Relaxed point defects in Y4Bi4Sn6RhAuO28 (P1)

Each is one defect in a periodic cell, named by the atoms that it adds and removes. Nearby atoms may have rearranged, and its site needn't be the most stable one. Unless it was free, the lattice is the bulk crystal's, which may come from another functional.

Bi in place of one Sn atom (Au2Bi9O56Rh2Sn11Y8, charge +1), loosely relaxed in r2SCAN:
88
Lattice="-7.4344 -0.0006 -7.3707 7.4387 0.0344 -7.3748 -0.0247 -10.5173 0.0057" pbc="T T T"
Sn -0.037 -5.151 -14.692
O -0.417 -6.385 -13.111
O 0.333 -3.859 -13.104
Au 1.856 -2.564 -12.866
Bi 1.872 -7.867 -12.791
Bi -1.853 -2.468 -12.81
O -0.403 -9.136 -12.581
O 0.3 -1.237 -12.589
O 1.799 -9.564 -11.067
Y -0.065 -5.224 -11.055
Y 3.682 -5.183 -11.077
O 1.878 -3.451 -11.052
O -1.897 -0.784 -11.105
Sn -3.782 -10.455 -10.987
Sn -0.056 -10.419 -11.006
Sn 3.639 -10.424 -10.988
O -1.943 -6.912 -11.003
O 1.822 -6.382 -10.95
O -1.901 -3.98 -10.968
O -3.483 -9.159 -9.43
O -0.46 -9.191 -9.433
O 3.953 -9.113 -9.441
O -4.056 -1.235 -9.423
O 3.384 -1.192 -9.42
O 0.38 -1.15 -9.435
Sn -1.942 -7.818 -9.166
Sn 5.515 -7.778 -9.151
Sn -5.612 -2.575 -9.157
Sn 1.846 -2.531 -9.176
Bi 1.962 -7.697 -9.094
Bi -2.033 -2.659 -9.1
Bi -5.525 -7.639 -9.035
O 0.278 -3.852 -8.955
Bi 5.455 -2.707 -9.048
O -0.364 -6.495 -8.921
O -4.044 -3.899 -8.89
O 3.391 -3.872 -8.882
O -3.481 -6.472 -8.834
O 3.955 -6.448 -8.841
Y -3.769 -10.426 -7.356
Y -0.08 -10.395 -7.386
Y 3.68 -10.421 -7.355
Y 7.358 -10.377 -7.391
O -5.626 -9.234 -7.274
O 1.82 -9.221 -7.275
O -1.934 -8.69 -7.316
O 5.492 -8.685 -7.319
O -5.601 -6.041 -7.349
O 1.878 -6.048 -7.349
Rh -3.79 -5.161 -7.3
Bi -0.039 -5.166 -7.324
Rh 3.642 -5.134 -7.303
O -1.969 -4.262 -7.339
O 5.513 -4.274 -7.343
O -5.592 -1.678 -7.283
O 1.838 -1.663 -7.285
O -1.9 -1.131 -7.272
O 5.548 -1.12 -7.276
O 3.4 -3.902 -5.753
O -3.511 -6.478 -5.747
O 3.93 -6.451 -5.746
O -0.42 -6.428 -5.685
O -4.043 -3.926 -5.746
O 0.328 -3.844 -5.68
Sn -1.951 -7.819 -5.475
Sn 5.504 -7.775 -5.496
Au 1.865 -2.563 -5.483
Bi 1.897 -7.934 -5.376
Bi -1.89 -2.436 -5.398
O -3.5 -9.171 -5.203
O -0.405 -9.156 -5.203
O 3.954 -9.146 -5.191
O -4.074 -1.293 -5.205
O 3.38 -1.27 -5.224
O 0.299 -1.243 -5.214
O -1.909 -0.771 -3.755
O 1.806 -9.613 -3.723
Y 3.676 -5.207 -3.706
O 1.885 -3.463 -3.672
Sn -0.058 -10.437 -3.624
O -1.95 -6.93 -3.624
O 1.814 -6.396 -3.57
Y -0.071 -5.241 -3.584
O -1.902 -3.997 -3.59
O -0.457 -9.203 -2.059
O 0.37 -1.178 -2.062
O -0.372 -6.483 -1.501
O 0.283 -3.904 -1.527

Bi in place of one Sn atom (Au2Bi9O56Rh2Sn11Y8, charge -1), loosely relaxed in r2SCAN:
88
Lattice="-7.4344 -0.0006 -7.3707 7.4387 0.0344 -7.3748 -0.0247 -10.5173 0.0057" pbc="T T T"
Sn -0.041 -5.171 -14.7
O -0.428 -6.383 -13.096
O 0.331 -3.848 -13.133
Au 1.848 -2.549 -12.86
Bi 1.909 -7.84 -12.804
Bi -1.91 -2.482 -12.813
O -0.388 -9.116 -12.572
O 0.279 -1.219 -12.628
O 1.812 -9.596 -11.098
O 1.834 -3.449 -11.055
O -1.906 -0.752 -11.137
Sn -3.79 -10.428 -10.995
Sn -0.047 -10.437 -11.022
Sn 3.653 -10.433 -10.982
O -2.124 -6.969 -11.035
O 1.888 -6.359 -11.016
Y -3.694 -5.202 -11.019
Y 0.033 -5.138 -11.038
O -1.857 -3.979 -10.983
O -0.508 -9.266 -9.44
O 3.98 -9.179 -9.396
O -3.476 -9.147 -9.391
O -4.074 -1.204 -9.422
O 0.365 -1.178 -9.448
O 3.359 -1.233 -9.428
Sn -1.904 -7.804 -9.201
O -0.247 -6.574 -9.23
Sn -5.608 -2.558 -9.154
Sn 5.506 -7.792 -9.138
Bi -5.5 -7.676 -9.062
Bi 1.931 -7.631 -9.096
Bi 5.411 -2.699 -9.074
Bi -1.959 -2.612 -9.104
Sn 1.814 -2.569 -9.147
O 0.256 -3.872 -8.953
O -4.09 -3.908 -8.943
O 3.386 -3.893 -8.9
O 3.958 -6.462 -8.799
O -3.422 -6.425 -8.822
Y 7.334 -10.365 -7.374
Y -0.09 -10.339 -7.369
Y -3.803 -10.465 -7.341
Y 3.641 -10.412 -7.334
O -5.639 -9.244 -7.283
O 1.802 -9.175 -7.292
O 5.525 -8.695 -7.314
O -1.803 -8.565 -7.317
O -5.598 -6.095 -7.333
O 1.862 -6.107 -7.348
Bi -0.233 -5.318 -7.308
Rh 3.639 -5.158 -7.292
Rh -3.816 -5.099 -7.316
O 5.512 -4.263 -7.336
O -2.112 -3.975 -7.328
O -5.554 -1.664 -7.279
O 1.843 -1.661 -7.274
O -1.89 -1.079 -7.28
O 5.519 -1.12 -7.297
O 3.911 -6.466 -5.767
O -3.431 -6.435 -5.781
O -4.101 -3.948 -5.722
O 0.317 -3.861 -5.704
O 3.4 -3.905 -5.741
Sn 5.497 -7.786 -5.499
Au 1.847 -2.575 -5.474
Sn -1.9 -7.822 -5.429
Bi 1.874 -7.785 -5.428
Bi -1.843 -2.476 -5.439
O -0.246 -6.59 -5.329
O -0.463 -9.278 -5.219
O -3.479 -9.186 -5.24
O 3.968 -9.174 -5.227
O -4.067 -1.294 -5.206
O 0.29 -1.269 -5.198
O 3.374 -1.267 -5.212
O 1.801 -9.594 -3.669
Y -3.701 -5.24 -3.71
O 1.845 -3.461 -3.668
O -1.904 -0.785 -3.677
Sn -0.049 -10.451 -3.611
O -2.175 -7.021 -3.588
Y 0.044 -5.145 -3.599
O -1.861 -4.012 -3.609
O 1.897 -6.373 -3.537
O -0.432 -9.18 -2.059
O 0.361 -1.174 -2.029
O -0.385 -6.474 -1.535
O 0.304 -3.891 -1.493

Au in place of one O atom (Au3Bi8O55Rh2Sn12Y8, charge +1), loosely relaxed in r2SCAN:
88
Lattice="-7.4344 -0.0006 -7.3707 7.4387 0.0344 -7.3748 -0.0247 -10.5173 0.0057" pbc="T T T"
Y -0.061 -10.405 -14.692
O -0.373 -6.399 -13.163
O 0.385 -3.873 -13.115
Sn -1.898 -7.785 -12.862
Bi 1.847 -7.811 -12.86
Au 1.886 -2.543 -12.844
Bi -1.81 -2.427 -12.773
O 0.176 -1.153 -12.652
O -0.325 -9.069 -12.563
Y -0.025 -5.205 -11.057
O -1.91 -0.757 -11.095
Sn -3.79 -10.45 -10.996
Sn -0.061 -10.425 -11.033
Sn 3.632 -10.396 -10.991
O 1.793 -9.54 -11.015
O -1.791 -6.915 -11.027
O -1.872 -3.986 -10.966
O 1.883 -3.449 -11.005
O 1.847 -6.394 -10.932
Y 3.663 -5.323 -10.349
O -3.414 -9.21 -9.423
O 3.97 -9.155 -9.406
O -0.377 -9.149 -9.44
O -4.079 -1.235 -9.427
O 3.387 -1.219 -9.443
O 0.343 -1.138 -9.44
Sn -1.922 -7.81 -9.195
O -3.58 -6.566 -9.191
Sn 1.807 -2.509 -9.152
Bi 1.697 -7.847 -9.126
Sn 5.515 -7.825 -9.116
O -4.054 -3.933 -9.057
Bi -1.981 -2.761 -9.09
Bi 5.452 -2.657 -9.006
O -0.333 -6.521 -8.855
O 0.317 -3.896 -8.902
O 3.361 -3.829 -8.706
O 3.984 -6.553 -8.596
Rh -3.778 -5.37 -7.648
O -1.949 -4.443 -7.559
O -5.624 -6.162 -7.483
Y -3.78 -10.432 -7.375
Y -0.092 -10.371 -7.38
Sn 7.41 -5.151 -7.355
Y 3.67 -10.401 -7.326
O -5.631 -9.227 -7.295
O 1.789 -9.224 -7.303
O -1.918 -8.657 -7.333
O 5.55 -8.735 -7.294
Sn -0.032 -5.183 -7.325
O 5.521 -4.263 -7.318
O -5.561 -1.697 -7.283
O 1.826 -1.607 -7.288
O 5.524 -1.129 -7.291
O 1.829 -6.04 -7.233
Rh 3.637 -5.146 -7.179
O -1.88 -1.122 -7.216
O -3.46 -6.449 -5.964
O 0.252 -3.797 -5.778
O 3.93 -6.477 -5.681
O -0.451 -6.367 -5.695
O 3.388 -3.88 -5.717
Sn -1.936 -7.784 -5.476
Bi 1.885 -7.775 -5.479
Au -3.657 -4.257 -5.486
Au 1.838 -2.556 -5.506
Bi -1.699 -2.251 -5.342
O -3.503 -9.127 -5.212
O -0.412 -9.122 -5.187
O 3.981 -9.147 -5.205
O 3.365 -1.27 -5.219
O -4.062 -1.235 -5.209
O 0.297 -1.176 -5.216
O 1.824 -9.573 -3.699
O 1.739 -6.363 -3.65
Y -0.121 -5.184 -3.66
Y 3.651 -5.173 -3.719
O 1.769 -3.459 -3.707
O -1.876 -0.697 -3.728
Sn -0.018 -10.376 -3.601
O -2.095 -6.956 -3.59
O -2.048 -4.044 -3.547
O 0.35 -1.167 -2.057
O -0.398 -9.159 -2.038
Bi 1.77 -7.742 -1.802
Sn 1.818 -2.563 -1.808
O -0.42 -6.458 -1.564
O 0.279 -3.886 -1.535

Au in place of one O atom (Au3Bi8O55Rh2Sn12Y8, charge +3), loosely relaxed in r2SCAN:
88
Lattice="-7.4344 -0.0006 -7.3707 7.4387 0.0344 -7.3748 -0.0247 -10.5173 0.0057" pbc="T T T"
O -0.416 -6.371 -13.097
O 0.309 -3.813 -13.063
Au 1.856 -2.53 -12.851
Bi -1.915 -2.53 -12.768
Bi 1.924 -7.864 -12.69
O 0.314 -1.193 -12.584
O -0.421 -9.123 -12.544
O 1.809 -9.531 -11.121
O 1.822 -6.504 -11.075
O -1.852 -0.809 -11.137
Sn -3.715 -10.489 -11.039
Sn -0.042 -10.416 -10.962
Sn 3.643 -10.434 -10.96
O -1.959 -6.892 -10.982
Y -0.071 -5.223 -10.997
Y 3.69 -5.18 -11.035
O -1.91 -4.008 -10.957
O 1.871 -3.476 -11.045
O -3.362 -9.201 -9.494
O -0.4 -9.177 -9.39
O 3.915 -9.127 -9.399
O -4.041 -1.242 -9.435
O 0.408 -1.15 -9.422
O 3.36 -1.219 -9.419
Sn -1.903 -7.807 -9.153
Sn 1.825 -2.578 -9.165
Sn 5.497 -7.785 -9.148
Bi -1.972 -2.735 -9.062
Bi 5.407 -2.703 -9.072
Sn -5.589 -2.597 -9.137
Bi 1.902 -7.655 -8.979
O -0.373 -6.464 -8.882
O 0.289 -3.899 -8.905
O 3.394 -3.896 -8.895
Au -5.73 -9.8 -8.83
Bi -5.536 -7.215 -8.825
O -3.473 -6.422 -8.753
O 3.952 -6.447 -8.834
O -4.004 -3.873 -8.829
Y 3.616 -10.451 -7.371
Y -0.018 -10.444 -7.392
O 1.835 -6.045 -7.351
O -1.993 -8.679 -7.3
O 5.527 -8.681 -7.301
Sn -0.022 -5.18 -7.321
Rh 3.628 -5.146 -7.298
Sn 7.32 -5.066 -7.269
O -1.888 -4.264 -7.31
O 5.466 -4.236 -7.341
O 1.846 -1.668 -7.28
O -5.605 -1.628 -7.269
O -1.841 -1.16 -7.275
O 5.471 -1.155 -7.257
Y -3.542 -10.445 -7.211
O 1.813 -9.178 -7.229
O -5.59 -5.788 -7.235
Rh -3.739 -5.086 -7.234
Y 7.112 -10.412 -7.11
O -3.534 -6.469 -5.703
O -0.419 -6.376 -5.714
O 3.904 -6.446 -5.73
O -4.015 -3.873 -5.7
O 0.346 -3.9 -5.711
O 3.391 -3.922 -5.744
Sn -1.912 -7.754 -5.474
Sn 5.486 -7.741 -5.483
Au 1.856 -2.593 -5.48
Bi 1.871 -7.98 -5.351
Bi -1.849 -2.555 -5.421
O -0.4 -9.149 -5.255
O 0.255 -1.3 -5.259
O -3.476 -9.141 -5.17
O 3.953 -9.148 -5.223
O 3.399 -1.318 -5.233
O -4.081 -1.244 -5.225
O 1.798 -9.761 -3.855
Y 3.693 -5.2 -3.758
O -1.942 -0.844 -3.768
Sn -0.14 -10.482 -3.723
Y -0.067 -5.203 -3.677
O 1.872 -3.511 -3.663
O -1.917 -6.897 -3.599
O -1.899 -4.011 -3.582
O 1.823 -6.434 -3.379
O -0.612 -9.28 -2.162
O 0.447 -1.128 -2.078
O 0.268 -3.883 -1.515
O -0.3 -6.52 -1.41

Au in place of one O atom (Au3Bi8O55Rh2Sn12Y8, charge -1), loosely relaxed in r2SCAN:
88
Lattice="-7.4344 -0.0006 -7.3707 7.4387 0.0344 -7.3748 -0.0247 -10.5173 0.0057" pbc="T T T"
Sn 0.024 -5.183 -14.69
O -0.348 -6.439 -13.091
O 0.4 -3.946 -13.074
Sn -1.878 -7.831 -12.867
Au 1.871 -2.565 -12.851
Bi 1.84 -7.8 -12.806
Au -0.188 -1.09 -12.802
O -0.353 -9.1 -12.371
Sn -3.75 -10.474 -11.005
O -1.958 -6.932 -11.008
O 1.818 -6.377 -10.968
Y -3.752 -5.255 -10.973
Y -0.019 -5.173 -10.963
O -1.897 -3.998 -11.012
O 1.891 -3.42 -11.008
Sn 3.657 -10.423 -10.935
O 1.833 -9.525 -10.931
O -1.827 -0.659 -10.827
Sn -0.029 -10.25 -10.672
O -3.513 -9.097 -9.488
O 3.993 -9.126 -9.351
O -4.064 -1.233 -9.424
O 3.377 -1.213 -9.372
O 0.405 -1.125 -9.285
O -0.389 -9.021 -9.195
Sn 5.514 -7.724 -9.194
Sn -5.589 -2.597 -9.177
Sn -1.968 -7.74 -9.116
Bi -5.502 -7.638 -9.076
Bi -2.029 -2.607 -9.102
Sn 1.865 -2.552 -9.077
Bi 5.451 -2.638 -9.134
Bi 1.944 -7.663 -9.038
O 3.907 -6.459 -8.969
O -3.539 -6.448 -8.884
O -0.453 -6.369 -8.881
O -4.002 -3.889 -8.876
O 0.35 -3.88 -8.892
O 3.443 -3.864 -8.826
O 5.744 -8.63 -7.37
O 5.549 -4.398 -7.361
O -1.986 -1.142 -7.384
Y -3.809 -10.418 -7.28
Y -0.09 -10.418 -7.263
O -5.676 -9.222 -7.308
O 1.849 -9.244 -7.275
O -2.107 -8.66 -7.299
O -5.561 -6.098 -7.328
O 1.827 -6.067 -7.326
Rh 3.712 -5.288 -7.328
Rh -3.741 -5.17 -7.283
Sn -0.032 -5.127 -7.307
O -1.908 -4.23 -7.349
O -5.598 -1.682 -7.306
O 5.652 -1.057 -7.327
Y 3.695 0.012 -7.288
O 1.89 -1.623 -7.205
O 3.934 -6.68 -5.876
O -3.551 -6.495 -5.735
O -0.444 -6.354 -5.746
O -3.917 -3.989 -5.698
O 0.239 -3.8 -5.715
O 3.591 -4.245 -5.647
Bi 5.247 -2.948 -5.566
Bi 1.885 -7.89 -5.466
Sn -1.95 -7.747 -5.492
Bi -1.884 -2.55 -5.509
Au 1.833 -2.561 -5.415
O -0.132 -1.083 -5.427
O 4.054 -9.264 -5.268
O -0.371 -9.011 -5.263
O -4.122 -1.213 -5.205
O -3.456 -9.168 -5.13
O 3.508 -1.428 -5.145
O 1.814 -9.732 -3.879
Sn -0.106 -10.451 -3.803
Y -3.747 -5.183 -3.72
Y -0.039 -5.19 -3.674
O -1.936 -6.861 -3.648
O 1.813 -6.41 -3.608
O -1.877 -3.968 -3.576
O 1.874 -3.548 -3.648
O -1.939 -0.813 -3.523
O -0.453 -9.111 -2.309
O 0.425 -1.172 -2.224
O -0.345 -6.464 -1.531
O 0.308 -3.888 -1.487
Y -0.079 -10.3 -0.493

Au in place of one O atom (Au3Bi8O55Rh2Sn12Y8, charge -3), loosely relaxed in r2SCAN:
88
Lattice="-7.4344 -0.0006 -7.3707 7.4387 0.0344 -7.3748 -0.0247 -10.5173 0.0057" pbc="T T T"
Sn 0.001 -5.147 -14.67
O -0.386 -6.464 -13.136
O 0.449 -4.015 -13.028
Au 0.461 -0.764 -12.81
O -0.435 -9.178 -12.368
Sn -3.713 -10.427 -11.073
Y -0.057 -5.289 -11.084
O -1.874 -6.955 -11.003
O 1.803 -6.566 -10.996
O -1.878 -3.985 -11.019
Sn 3.639 0.035 -11.005
Y 3.548 -5.172 -10.934
O 1.801 -9.51 -10.8
O -1.809 -0.641 -10.692
Sn -0.093 -10.221 -10.586
O 1.639 -3.929 -10.544
O -3.529 -9.015 -9.608
O -4.028 -1.262 -9.587
O 3.378 -1.301 -9.486
O 3.988 -9.127 -9.424
O 0.482 -1.131 -9.293
Sn 5.504 -7.742 -9.21
Bi -5.454 -7.645 -9.157
O -0.397 -9.001 -9.06
Bi 1.956 -7.753 -9.051
Sn -1.974 -7.676 -9.103
Bi 5.417 -2.596 -9.146
O -3.57 -6.357 -8.975
Bi -1.972 -2.631 -9.038
Sn 1.846 -2.638 -9.02
O -0.459 -6.253 -8.913
O 3.937 -6.446 -8.826
O -4.064 -3.831 -8.808
O 3.51 -3.816 -8.744
O 0.211 -3.503 -8.232
O -5.723 -1.252 -7.627
O -5.67 -9.124 -7.444
O 5.667 -8.655 -7.376
O -2.43 -8.538 -7.358
O -1.923 -1.111 -7.359
O 5.71 -1.067 -7.433
Y -3.851 -10.477 -7.335
O 1.895 -9.275 -7.283
O -5.616 -6.143 -7.344
Rh -3.81 -5.2 -7.283
O -2.019 -4.319 -7.332
O 5.572 -4.25 -7.265
Y 0.124 -0.132 -7.257
Y 3.787 -10.442 -7.242
O 1.853 -5.975 -7.231
Sn -0.092 -5.193 -7.205
Rh 3.72 -5.128 -7.242
O 2.089 -1.591 -7.213
O -0.359 -6.78 -5.967
O -3.595 -6.536 -5.728
O 3.961 -6.442 -5.705
O 3.534 -3.815 -5.697
O -3.928 -4.098 -5.591
Sn -2.005 -7.856 -5.519
Bi -5.526 -7.819 -5.526
Bi 1.892 -7.754 -5.533
Sn 5.537 -7.794 -5.508
Bi -1.915 -2.791 -5.491
Au -5.459 -2.727 -5.458
Au 1.906 -2.616 -5.485
Bi 5.546 -2.585 -5.512
O -0.589 -9.357 -5.441
O -0.164 -4.201 -5.449
O 3.974 -9.056 -5.262
O 0.263 -1.428 -5.349
O -4.093 -1.239 -5.297
O 3.93 -1.105 -5.326
O -3.575 -9.178 -5.147
O 1.791 -9.767 -3.927
Sn -0.076 -0.003 -3.885
O -1.941 -6.918 -3.685
O 1.788 -6.339 -3.695
Y 3.652 -5.124 -3.675
O 1.834 -3.543 -3.672
O -1.946 -0.804 -3.688
Y -0.086 -5.17 -3.508
O -2.019 -4.023 -3.521
O -0.466 -9.109 -2.406
O 0.287 -1.283 -2.377
Sn 1.833 -2.521 -1.84
O -0.424 -6.446 -1.491
O 0.344 -3.903 -1.491
Y -0.032 -10.349 -0.641

Au in place of one Sn atom (Au3Bi8O56Rh2Sn11Y8, charge +1), loosely relaxed in r2SCAN:
88
Lattice="-7.4344 -0.0006 -7.3707 7.4387 0.0344 -7.3748 -0.0247 -10.5173 0.0057" pbc="T T T"
Sn -0.042 -5.156 -14.688
O -0.419 -6.384 -13.108
O 0.334 -3.854 -13.105
Au 1.859 -2.557 -12.865
Bi 1.895 -7.863 -12.784
Bi -1.855 -2.457 -12.791
O -0.407 -9.14 -12.602
O 0.299 -1.229 -12.593
O 1.815 -9.572 -11.063
Y 3.665 -5.155 -11.085
O 1.88 -3.447 -11.051
O -1.897 -0.758 -11.129
Sn -3.786 -10.448 -10.991
Sn -0.051 -10.417 -11.006
Sn 3.658 -10.427 -10.999
O -1.939 -6.904 -10.999
Y -0.07 -5.214 -11.012
O -1.902 -3.983 -10.967
O 1.817 -6.366 -10.937
O -0.442 -9.172 -9.439
O -3.472 -9.143 -9.441
O 3.991 -9.091 -9.412
O -4.064 -1.225 -9.423
O 0.371 -1.156 -9.437
O 3.369 -1.168 -9.412
Sn -1.927 -7.795 -9.152
Au 5.497 -7.779 -9.152
Sn -5.609 -2.571 -9.163
Sn 1.829 -2.548 -9.167
Bi -5.502 -7.665 -9.051
Bi 1.848 -7.648 -9.051
Bi -1.987 -2.731 -9.052
Bi 5.446 -2.71 -9.048
O -0.367 -6.474 -8.871
O 3.969 -6.441 -8.86
O -4.046 -3.901 -8.883
O 0.298 -3.888 -8.896
O 3.406 -3.872 -8.895
O -3.485 -6.472 -8.835
Y -3.757 -10.438 -7.366
Y -0.082 -10.401 -7.396
Y 7.378 -10.401 -7.362
O 5.505 -8.679 -7.355
O -5.614 -6.061 -7.361
O 1.839 -6.056 -7.357
Y 3.66 -10.445 -7.332
O -5.61 -9.237 -7.269
O 1.809 -9.225 -7.279
O -1.936 -8.705 -7.318
Rh -3.795 -5.16 -7.301
Sn -0.036 -5.173 -7.317
Rh 3.666 -5.165 -7.313
O -1.924 -4.289 -7.338
O 5.518 -4.272 -7.342
O -5.604 -1.679 -7.286
O 1.846 -1.661 -7.288
O -1.89 -1.142 -7.274
O 5.547 -1.118 -7.267
O 3.931 -6.457 -5.751
O -4.038 -3.92 -5.757
O 3.381 -3.907 -5.771
O -3.509 -6.473 -5.724
O -0.439 -6.391 -5.713
O 0.332 -3.877 -5.734
Sn -1.931 -7.801 -5.491
Sn 5.51 -7.767 -5.491
Au 1.851 -2.581 -5.499
Bi 1.88 -7.886 -5.411
Bi -1.869 -2.488 -5.432
O -3.481 -9.153 -5.19
O -0.4 -9.146 -5.202
O 3.964 -9.148 -5.222
O -4.065 -1.288 -5.22
O 0.304 -1.259 -5.215
O 3.36 -1.274 -5.217
O 1.801 -9.597 -3.709
Y 3.678 -5.195 -3.701
O 1.86 -3.466 -3.681
O -1.897 -0.77 -3.749
Sn -0.058 -10.434 -3.638
O -1.949 -6.924 -3.59
O 1.82 -6.393 -3.575
Y -0.053 -5.218 -3.647
O -1.901 -3.999 -3.595
O 0.377 -1.143 -2.05
O -0.454 -9.173 -2.035
O -0.417 -6.508 -1.523
O 0.293 -3.926 -1.538

Sn in place of one O atom (Au2Bi8O55Rh2Sn13Y8, charge +2), loosely relaxed in r2SCAN:
88
Lattice="-7.4344 -0.0006 -7.3707 7.4387 0.0344 -7.3748 -0.0247 -10.5173 0.0057" pbc="T T T"
Sn -0.022 -5.122 -14.692
O -0.421 -6.373 -13.144
O 0.198 -3.85 -13.019
Bi -1.839 -2.413 -12.852
Bi 1.835 -7.858 -12.805
O -0.006 -1.015 -12.794
Au 1.678 -2.592 -12.631
O -0.385 -8.978 -12.524
Sn -0.098 -10.4 -11.074
O 1.783 -9.616 -11.086
Y -0.054 -5.289 -11.059
Sn 3.636 -10.444 -11.012
O -1.91 -6.857 -11.011
Y -3.731 -5.158 -11.004
O -1.836 -3.966 -10.965
O 1.946 -3.677 -10.98
O -1.94 -0.793 -11.004
O 1.825 -6.462 -10.949
Y 3.718 -5.309 -10.863
O 0.334 -1.302 -9.594
O -3.437 -9.132 -9.485
O 3.956 -9.14 -9.453
O -0.438 -9.241 -9.409
O 3.359 -1.209 -9.428
O -4.163 -1.14 -9.445
Bi -1.608 -2.619 -9.277
Sn -1.899 -7.795 -9.2
Sn 1.884 -2.594 -9.177
Sn 5.486 -7.779 -9.127
Bi 1.822 -7.731 -9.075
Bi -5.602 -7.646 -9.079
Bi 5.46 -2.693 -9.012
O -3.523 -6.543 -8.925
O -0.315 -6.526 -8.883
O 0.324 -3.899 -8.895
O 3.432 -3.899 -8.854
O -4.047 -3.825 -8.871
O 3.95 -6.45 -8.833
Y -3.758 -10.217 -7.507
O -1.867 -4.37 -7.497
Y 3.605 -10.432 -7.383
Rh -3.736 -5.267 -7.361
O 5.466 -1.131 -7.358
Y -0.141 -10.336 -7.298
Y 7.253 -10.292 -7.34
O 1.729 -9.258 -7.275
O -5.676 -9.238 -7.307
O -1.946 -8.685 -7.343
O 5.479 -8.685 -7.304
O -5.605 -6.066 -7.342
O 1.847 -6.052 -7.333
Sn -0.028 -5.21 -7.319
Rh 3.648 -5.146 -7.282
O 5.521 -4.252 -7.348
O -5.4 -1.781 -7.268
O 1.789 -1.673 -7.319
O -2.141 -1.273 -7.182
Sn -3.669 -2.854 -6.849
O 3.429 -3.925 -5.769
O -3.498 -6.436 -5.707
O -0.413 -6.432 -5.723
O 3.894 -6.446 -5.719
O 0.372 -3.878 -5.727
Sn -1.958 -7.796 -5.487
Bi 1.93 -7.795 -5.451
Sn 5.485 -7.731 -5.497
Au 1.913 -2.585 -5.518
O 3.371 -1.227 -5.281
O -3.501 -9.202 -5.247
O -0.471 -9.199 -5.236
O 3.956 -9.124 -5.21
O 0.386 -1.194 -5.155
Bi -1.432 -2.434 -5.117
O -4.103 -1.491 -5.015
Sn 3.616 -10.435 -3.653
O 1.802 -9.519 -3.708
O 1.919 -3.457 -3.704
O -1.854 -0.734 -3.707
Sn -0.032 -10.329 -3.576
O -1.937 -6.956 -3.611
O 1.837 -6.372 -3.606
Y -0.096 -5.341 -3.615
O -1.893 -4.042 -3.619
O -0.431 -9.111 -2.04
O 0.309 -1.132 -2.03
Sn 1.777 -2.506 -1.888
O -0.396 -6.449 -1.51
O 0.295 -3.87 -1.53

Sn in place of one O atom (Au2Bi8O55Rh2Sn13Y8, charge +4), loosely relaxed in r2SCAN:
88
Lattice="-7.4344 -0.0006 -7.3707 7.4387 0.0344 -7.3748 -0.0247 -10.5173 0.0057" pbc="T T T"
O -0.443 -6.389 -13.137
O 0.27 -3.88 -13.098
Bi -1.789 -2.465 -12.922
Bi 1.78 -7.9 -12.785
Au 1.863 -2.733 -12.772
O 0.087 -1.109 -12.735
O -0.404 -9.011 -12.551
O 1.813 -9.678 -11.161
Sn -0.072 -10.394 -11.092
Y -0.063 -5.281 -11.075
Sn 3.66 -10.478 -11.041
O -1.947 -6.849 -11.004
O -1.824 -3.932 -11.003
O 1.884 -3.647 -11.007
O -1.922 -0.784 -10.986
O 1.81 -6.456 -10.943
Y 3.686 -5.291 -10.775
O 0.333 -1.28 -9.582
O 3.95 -9.16 -9.478
O -3.444 -9.072 -9.476
O 3.35 -1.236 -9.473
O -0.423 -9.214 -9.427
Bi -1.549 -2.457 -9.442
O -4.148 -1.164 -9.402
Sn -1.884 -7.76 -9.193
Sn 1.877 -2.601 -9.165
Sn 5.461 -7.802 -9.131
Bi 1.823 -7.688 -9.035
Bi 5.455 -2.687 -9.026
O -3.475 -6.365 -8.89
O -0.366 -6.44 -8.858
O 3.408 -3.913 -8.858
O 0.259 -3.848 -8.857
O 3.923 -6.476 -8.804
O -4.125 -3.861 -8.786
Y -3.724 -10.128 -7.487
Y 3.613 -10.427 -7.38
O 5.477 -1.129 -7.364
Y -0.1 -10.32 -7.291
Y 7.244 -10.298 -7.298
O -5.683 -9.257 -7.307
O 1.748 -9.237 -7.271
O 5.463 -8.698 -7.305
O -1.936 -8.636 -7.338
O -5.654 -6.177 -7.337
O 1.812 -6.026 -7.324
Rh -3.848 -5.382 -7.273
Sn -0.069 -5.156 -7.285
Sn 7.386 -5.155 -7.342
Rh 3.629 -5.145 -7.272
O 5.509 -4.26 -7.35
O 1.799 -1.654 -7.315
O -2.103 -1.236 -7.252
Sn -3.486 -2.773 -7.17
O -5.349 -1.872 -7.247
O -2.032 -4.298 -7.127
O 3.434 -3.904 -5.777
O -3.562 -6.463 -5.706
O -0.449 -6.408 -5.721
O 3.877 -6.442 -5.714
O 0.381 -3.863 -5.707
Sn -1.945 -7.804 -5.461
Sn 5.463 -7.739 -5.495
Au 1.927 -2.567 -5.511
Bi 1.929 -7.784 -5.444
O -3.474 -9.232 -5.267
O 3.39 -1.226 -5.258
O -0.452 -9.191 -5.22
O 3.949 -9.129 -5.194
Bi -1.434 -2.428 -5.097
O -3.9 -1.671 -5.129
O 0.405 -1.19 -5.124
O 1.808 -9.509 -3.653
Y 3.699 -5.147 -3.683
O 1.946 -3.451 -3.704
O -1.836 -0.743 -3.673
Sn 3.615 -10.43 -3.629
Sn -0.022 -10.333 -3.563
O -1.979 -6.945 -3.607
O 1.829 -6.367 -3.596
Y -0.111 -5.334 -3.623
O -1.918 -4.03 -3.63
O -0.396 -9.084 -2.033
O 0.306 -1.12 -1.989
Sn 1.732 -2.516 -1.908
Bi 1.72 -7.717 -1.752
O 0.269 -3.892 -1.553
O -0.41 -6.475 -1.527
